Relaxed structures: Ge0.90625Sn0.09375/Hg0.1875Zn0.8125Se on GaAs(110)

Each layer is strained to the substrate's lattice, and an alloy is one quasirandom cell.

A superlattice of the two layers (Ge58Hg6Se32Sn6Zn26), relaxed in r2SCAN:
128
Lattice="7.9917 0 0 0 11.302 0 0 0 32.8198" pbc="T T T"
Ge 1.991 4.301 0.906
Ge 5.976 4.325 0.932
Ge 1.987 9.929 0.916
Ge 5.979 9.938 0.903
Ge 3.979 0.035 1.106
Ge 7.984 0.021 1.106
Ge 0.004 5.69 1.092
Ge 3.968 5.707 1.065
Ge 7.99 1.638 2.948
Ge 5.984 8.592 2.933
Ge 3.975 1.64 2.988
Ge 1.977 3.047 2.991
Ge 5.992 3.013 2.984
Ge 0.007 7.227 3.01
Ge 3.965 7.234 2.966
Ge 1.983 8.685 3.014
Ge 4.005 5.721 4.893
Ge 1.968 10.192 4.943
Ge 0.047 0.333 4.991
Ge 3.926 0.294 5.03
Ge 6.004 4.342 5.027
Ge 7.962 5.81 5.036
Ge 1.971 4.383 5.05
Sn 6.003 10.072 5.054
Sn 4.055 7.136 7.048
Ge 0.008 1.623 7.079
Ge 3.972 1.612 7.105
Ge 1.993 3.041 7.126
Ge 5.983 3.017 7.114
Ge 7.931 7.153 7.097
Sn 1.917 8.774 7.093
Ge 6.076 8.669 7.215
Ge 7.977 0.244 9.124
Ge 7.989 5.807 9.128
Ge 4.007 0.223 9.154
Ge 1.974 4.395 9.169
Ge 6.001 4.386 9.179
Ge 3.982 5.736 9.193
Ge 6.009 10.09 9.188
Ge 1.981 10.168 9.263
Ge 3.996 1.667 11.145
Ge 7.983 1.65 11.099
Ge 0.01 7.21 11.138
Ge 3.978 7.234 11.104
Ge 5.996 8.594 11.131
Ge 1.973 3.036 11.193
Ge 6.009 3.027 11.205
Ge 1.988 8.672 11.205
Ge 0.058 0.298 13.081
Ge 4.001 5.789 13.055
Ge 2.004 10.206 13.134
Ge 3.929 0.341 13.177
Ge 1.998 4.423 13.248
Ge 5.983 4.404 13.236
Ge 7.974 5.838 13.185
Sn 5.98 10.101 13.255
Ge 0.024 1.619 15.101
Ge 2.063 2.91 15.243
Ge 5.936 2.865 15.205
Ge 7.935 7.193 15.214
Sn 4.034 7.033 15.292
Sn 1.961 8.743 15.279
Ge 3.977 1.405 15.376
Ge 6.021 8.597 15.367
Hg 7.988 0.236 17.158
Hg 0.005 5.716 17.19
Hg 4.004 5.526 17.427
Zn 4.023 11.265 17.362
Se 1.931 3.845 17.511
Se 6.07 3.816 17.474
Se 5.962 9.713 17.536
Se 2.062 9.801 17.662
Se 4.031 1.171 19.544
Zn 2.022 2.532 19.603
Zn 6.023 2.549 19.6
Se 0.025 6.902 19.62
Zn 2.022 8.279 19.626
Zn 6.021 8.276 19.58
Se 0.017 1.2 19.67
Se 4.02 6.912 19.696
Se 2.031 4.034 21.558
Se 6.006 4.04 21.56
Zn 0.025 5.441 21.567
Zn 4.019 5.438 21.609
Se 2.029 9.722 21.6
Se 6.006 9.714 21.57
Zn 0.021 11.07 21.607
Zn 4.022 11.117 21.572
Se 0.007 1.267 23.507
Se 0.013 6.947 23.504
Se 4.006 6.908 23.537
Se 4.006 1.165 23.614
Zn 2.031 2.603 23.553
Zn 5.972 2.605 23.553
Zn 2.027 8.31 23.584
Zn 5.985 8.307 23.562
Se 1.994 3.81 25.666
Se 6.009 3.81 25.668
Hg 0.005 5.539 25.717
Se 2.114 9.585 25.674
Se 5.898 9.578 25.659
Zn 4.012 11.113 25.672
Hg 0.008 11.174 25.73
Hg 4.001 5.509 25.756
Se 3.996 1.17 27.744
Zn 2.029 2.612 27.765
Zn 5.962 2.611 27.768
Zn 2.016 8.363 27.773
Zn 5.978 8.359 27.763
Se 0 1.293 27.939
Se 0.001 6.998 27.901
Se 3.996 6.966 27.931
Se 1.998 4.066 29.74
Se 5.98 4.066 29.743
Zn 3.988 5.458 29.834
Zn 7.984 5.463 29.803
Se 1.99 9.758 29.774
Se 5.985 9.758 29.757
Zn 3.987 11.144 29.795
Zn 7.981 11.132 29.867
Se 3.988 1.323 31.79
Se 7.972 1.332 31.822
Se 3.986 6.983 31.772
Se 7.978 6.971 31.784
Zn 1.984 8.455 31.847
Zn 5.982 8.467 31.832
Zn 1.989 2.803 31.857
Zn 5.972 2.827 31.874
